Relaxed surfaces of Sc4GeTe3 (C2/m)

Miller indices refer to the conventional cell with roughly a = 13.6 Å, b = 4.1 Å, c = 7.1 Å, beta = 100.0°. A slab's termination, or an adsorbate's site, needn't be the most stable one. Unless it was free, the lattice is the bulk crystal's, which may come from another functional.

A (31-1) slab (4 Ge, 16 Sc and 12 Te atoms), relaxed in r2SCAN:
32
Lattice="8.2167 0 0 4.0942 8.2084 0 0 0 23.9924" pbc="T T F"
Te 6.185 2.149 7.405
Te 6.185 6.18 7.393
Te 2.085 2.015 7.508
Ge 10.278 6.169 7.58
Sc 3.939 4.301 7.867
Sc 8.43 4.263 7.852
Sc 8.441 8.088 7.861
Sc 12.176 8.106 8.001
Sc 10.441 6.29 10.338
Sc 6.333 1.862 10.395
Sc 5.937 6.31 10.405
Ge 0.012 0.013 10.635
Sc 1.886 1.934 10.622
Te 8.18 4.192 10.641
Te 4.108 3.994 10.662
Te 8.179 8.194 10.658
Te 6.147 2.035 13.334
Te 10.218 6.235 13.331
Sc 0.129 0.086 13.37
Ge 2.003 2.008 13.357
Te 6.146 6.037 13.352
Sc 3.899 0.159 13.597
Sc 8.389 3.919 13.587
Sc 3.885 3.939 13.655
Sc 2.15 2.123 15.991
Sc 5.885 2.141 16.132
Sc 10.387 5.928 16.126
Sc 5.896 5.966 16.141
Ge 4.048 4.06 16.412
Te 8.147 0.006 16.485
Te 8.141 4.05 16.6
Te 8.141 8.08 16.588

A (101) slab (4 Ge, 16 Sc and 12 Te atoms), relaxed in r2SCAN:
32
Lattice="4.0691 0 0 0 16.5444 0 0 0 24.1141" pbc="T T F"
Te 2.035 6.225 7.425
Te 2.035 2.019 7.46
Te 2.035 10.402 7.598
Ge 2.035 14.5 7.648
Sc 0 12.721 7.881
Sc 0 16.293 7.883
Sc 0 8.305 7.969
Sc 0 4.109 8.066
Sc 2.035 14.515 10.361
Sc 2.035 2.359 10.468
Sc 2.035 5.918 10.463
Te 0 0.095 10.719
Ge 0 4.141 10.666
Te 0 8.188 10.729
Te 0 12.407 10.704
Sc 2.035 10.32 10.757
Te 2.035 2.082 13.41
Sc 0 4.169 13.357
Te 2.035 6.301 13.385
Ge 2.035 10.348 13.448
Te 2.035 14.394 13.395
Sc 0 12.13 13.646
Sc 0 8.571 13.651
Sc 0 16.518 13.753
Sc 2.035 10.38 16.048
Sc 2.035 6.183 16.145
Sc 2.035 1.768 16.233
Sc 2.035 14.74 16.231
Te 0 4.087 16.516
Ge 0 16.533 16.466
Te 0 8.263 16.69
Te 0 12.469 16.654

A (001) slab (4 Ge, 16 Sc and 12 Te atoms), relaxed in r2SCAN:
32
Lattice="7.1432 0 0 2.318 7.8012 0 0 0 28.9432" pbc="T T F"
Te 0.903 1.809 7.311
Sc 5.959 0.601 8.774
Sc 7.005 4.005 8.755
Te 5.885 6.715 8.964
Te 4.443 2.942 9.146
Sc 2.039 1.457 10.064
Sc 3.428 5.408 10.352
Ge 1.208 3.906 10.977
Ge 2.325 7.775 11.01
Sc 7.288 6.301 11.632
Sc 6.153 2.436 11.701
Te 3.638 1.031 12.673
Te 4.817 4.945 12.798
Sc 2.269 3.529 13.363
Sc 3.46 7.503 13.394
Te 8.277 6.033 14.444
Te 7.095 2.135 14.499
Sc 4.768 0.664 15.55
Sc 5.96 4.638 15.58
Te 3.412 3.222 16.145
Te 4.591 7.137 16.27
Sc 2.076 5.732 17.243
Sc 0.94 1.866 17.312
Ge 5.903 0.392 17.933
Ge 7.02 4.261 17.966
Sc 4.801 2.76 18.591
Sc 6.19 6.71 18.88
Te 3.785 5.225 19.797
Te 2.344 1.452 19.98
Sc 8.367 4.162 20.188
Sc 2.27 7.567 20.169
Te 7.325 6.358 21.632
